Relaxed structures: I4/mcm Fe2B(101) on Fm-3m LiI(100)

4 cells of Fe2B(101) on 4 of LiI(100), with [1-1-1] along [011]; the film is strained by +4.8% and +1.2% in the plane and −3.4% along its normal. The learned potential PET-MAD placed the film on the substrate, for up to three pairs of terminations. DFT then relaxed up to 6 Å on each side of the interface, with the rest of the substrate held and the rest of the film rigid, and the same atoms of each slab alone.

The interface (28 B, 56 Fe, 28 I and 28 Li atoms), relaxed in r2SCAN+rVV10:
140
Lattice="4.2215 0 0 0 16.8861 0 0 0 43.2" pbc="T T F"
I 2.116 2.107 6.603
I 2.116 6.328 6.603
I 2.116 10.55 6.603
I 2.116 14.771 6.603
Li 0.005 0.001 6.869
Li 0.005 4.223 6.869
Li 0.005 8.444 6.869
Li 0.005 12.666 6.869
Li 2.124 2.118 9.532
Li 2.124 6.339 9.532
Li 2.124 10.561 9.532
Li 2.124 14.782 9.532
I 0.003 4.219 9.663
I 0.003 8.441 9.663
I 0.003 12.662 9.663
I 0.003 16.884 9.663
Li 0 0 12.582
I 2.111 2.111 12.582
Li 0 4.221 12.582
I 2.111 6.332 12.582
Li 0 8.443 12.582
I 2.111 10.554 12.582
Li 0 12.665 12.582
I 2.111 14.775 12.582
I 0 0 15.567
Li 2.111 2.111 15.567
I 0 4.221 15.567
Li 2.111 6.332 15.567
I 0 8.443 15.567
Li 2.111 10.554 15.567
I 0 12.665 15.567
Li 2.111 14.775 15.567
Li 0 0 18.552
I 2.111 2.111 18.552
Li 0 4.221 18.552
I 2.111 6.332 18.552
Li 0 8.443 18.552
I 2.111 10.554 18.552
Li 0 12.665 18.552
I 2.111 14.775 18.552
Li 2.263 10.766 21.301
Li 2.067 2.297 21.381
Li 1.855 6.449 21.38
I 3.918 8.472 21.447
I 0.162 12.758 21.43
Li 2.321 14.98 21.384
I 0.216 0.103 21.461
I 4.134 4.281 21.453
I 1.481 6.399 24.349
I 2.243 2.263 24.366
I 3.033 14.974 24.389
I 0.387 10.579 24.556
Li 0.274 0.424 24.77
Li 3.62 4.63 24.787
Li 2.548 8.822 24.883
Li 1.162 13.173 24.876
Fe 1.441 3.873 26.762
Fe 0.388 8.142 26.792
Fe 3.528 12.32 26.802
Fe 2.461 16.528 26.762
B 0.378 0.151 27.14
B 3.587 4.373 27.146
Fe 3.499 2.208 27.169
Fe 2.466 6.444 27.159
B 2.53 8.6 27.181
Fe 1.386 10.676 27.191
B 1.432 12.844 27.174
Fe 0.312 14.866 27.206
Fe 1.369 1.653 28.266
Fe 0.329 5.882 28.263
Fe 3.481 10.111 28.295
Fe 2.416 14.323 28.293
B 0.293 3.605 28.557
B 3.463 7.827 28.575
B 2.377 12.058 28.575
B 1.326 16.28 28.552
Fe 2.398 4.148 28.853
Fe 1.346 8.376 28.878
Fe 0.27 12.598 28.891
Fe 3.433 16.813 28.858
Fe 3.494 2.187 29.874
Fe 2.444 6.405 29.875
Fe 1.384 10.63 29.882
Fe 0.328 14.859 29.883
B 1.386 2.731 30.174
B 0.334 6.951 30.181
B 3.5 11.173 30.2
B 2.446 15.393 30.192
Fe 1.383 0.496 30.423
Fe 0.334 4.72 30.422
Fe 3.498 8.938 30.437
Fe 2.436 13.162 30.438
Fe 2.441 4.143 31.477
Fe 1.386 8.363 31.484
Fe 0.329 12.589 31.488
Fe 3.493 16.812 31.482
B 2.435 1.894 31.767
B 1.38 6.115 31.767
B 0.325 10.337 31.767
B 3.491 14.558 31.767
Fe 0.329 2.451 32.027
Fe 3.495 6.673 32.027
Fe 2.439 10.894 32.027
Fe 1.384 15.116 32.027
Fe 1.399 0.473 33.076
Fe 0.344 4.695 33.076
Fe 3.51 8.916 33.076
Fe 2.455 13.138 33.076
B 3.514 1.031 33.337
B 2.459 5.252 33.337
B 1.403 9.474 33.337
B 0.348 13.695 33.337
Fe 2.465 2.998 33.597
Fe 1.41 7.22 33.597
Fe 0.354 11.441 33.597
Fe 3.52 15.663 33.597
Fe 0.365 2.422 34.646
Fe 3.531 6.643 34.646
Fe 2.476 10.865 34.646
Fe 1.421 15.086 34.646
B 0.371 0.168 34.907
B 3.538 4.389 34.907
B 2.482 8.611 34.907
B 1.427 12.832 34.907
Fe 2.486 0.725 35.167
Fe 1.431 4.947 35.167
Fe 0.375 9.168 35.167
Fe 3.542 13.39 35.167
Fe 2.502 2.969 36.217
Fe 1.446 7.19 36.217
Fe 0.391 11.412 36.217
Fe 3.557 15.633 36.217
B 0.395 3.526 36.477
B 3.561 7.748 36.477
B 2.506 11.969 36.477
B 1.45 16.191 36.477
Fe 0.401 1.272 36.738
Fe 3.567 5.494 36.738
Fe 2.512 9.715 36.738
Fe 1.456 13.937 36.738

The strained slab of I4/mcm Fe2B(101) alone (28 B and 56 Fe atoms), relaxed in r2SCAN+rVV10:
84
Lattice="4.2215 0 0 0 16.8861 0 0 0 23.04" pbc="T T F"
Fe 1.48 3.968 6.522
Fe 0.424 8.19 6.522
Fe 3.591 12.411 6.522
Fe 2.535 16.633 6.522
B 0.439 0.185 6.883
Fe 3.556 2.261 6.936
B 3.605 4.407 6.883
Fe 2.501 6.483 6.936
B 2.55 8.628 6.883
Fe 1.445 10.704 6.936
B 1.494 12.85 6.883
Fe 0.39 14.926 6.936
Fe 1.436 1.7 8
Fe 0.381 5.921 7.999
Fe 3.547 10.143 8
Fe 2.492 14.365 8
B 0.339 3.647 8.325
B 3.505 7.868 8.325
B 2.449 12.09 8.325
B 1.394 16.311 8.325
Fe 2.448 4.203 8.631
Fe 1.393 8.425 8.631
Fe 0.337 12.646 8.631
Fe 3.503 16.868 8.631
Fe 3.539 2.229 9.638
Fe 2.484 6.45 9.638
Fe 1.429 10.672 9.638
Fe 0.373 14.893 9.638
B 1.423 2.775 9.908
B 0.367 6.996 9.908
B 3.534 11.218 9.908
B 2.478 15.439 9.908
Fe 1.437 0.545 10.179
Fe 0.382 4.767 10.179
Fe 3.548 8.988 10.179
Fe 2.492 13.21 10.179
Fe 2.49 4.176 11.235
Fe 1.434 8.398 11.235
Fe 0.379 12.619 11.235
Fe 3.545 16.841 11.235
B 2.493 1.931 11.52
B 1.437 6.152 11.52
B 0.382 10.374 11.52
B 3.548 14.595 11.52
Fe 0.386 2.488 11.781
Fe 3.552 6.71 11.781
Fe 2.497 10.931 11.781
Fe 1.441 15.153 11.781
Fe 1.457 0.51 12.829
Fe 0.402 4.732 12.829
Fe 3.568 8.953 12.829
Fe 2.512 13.175 12.829
B 3.572 1.068 13.09
B 2.516 5.289 13.09
B 1.461 9.511 13.09
B 0.405 13.732 13.09
Fe 2.522 3.035 13.351
Fe 1.467 7.257 13.351
Fe 0.412 11.478 13.351
Fe 3.578 15.7 13.351
Fe 0.423 2.459 14.4
Fe 3.589 6.68 14.4
Fe 2.534 10.902 14.4
Fe 1.478 15.123 14.4
B 0.429 0.205 14.66
B 3.595 4.426 14.66
B 2.54 8.648 14.66
B 1.484 12.869 14.66
Fe 2.543 0.762 14.921
Fe 1.488 4.984 14.921
Fe 0.433 9.205 14.921
Fe 3.599 13.427 14.921
Fe 2.559 3.006 15.97
Fe 1.504 7.227 15.97
Fe 0.448 11.449 15.97
Fe 3.615 15.67 15.97
B 0.452 3.563 16.23
B 3.619 7.785 16.23
B 2.563 12.006 16.23
B 1.508 16.228 16.23
Fe 0.459 1.309 16.491
Fe 3.625 5.531 16.491
Fe 2.569 9.752 16.491
Fe 1.514 13.974 16.491
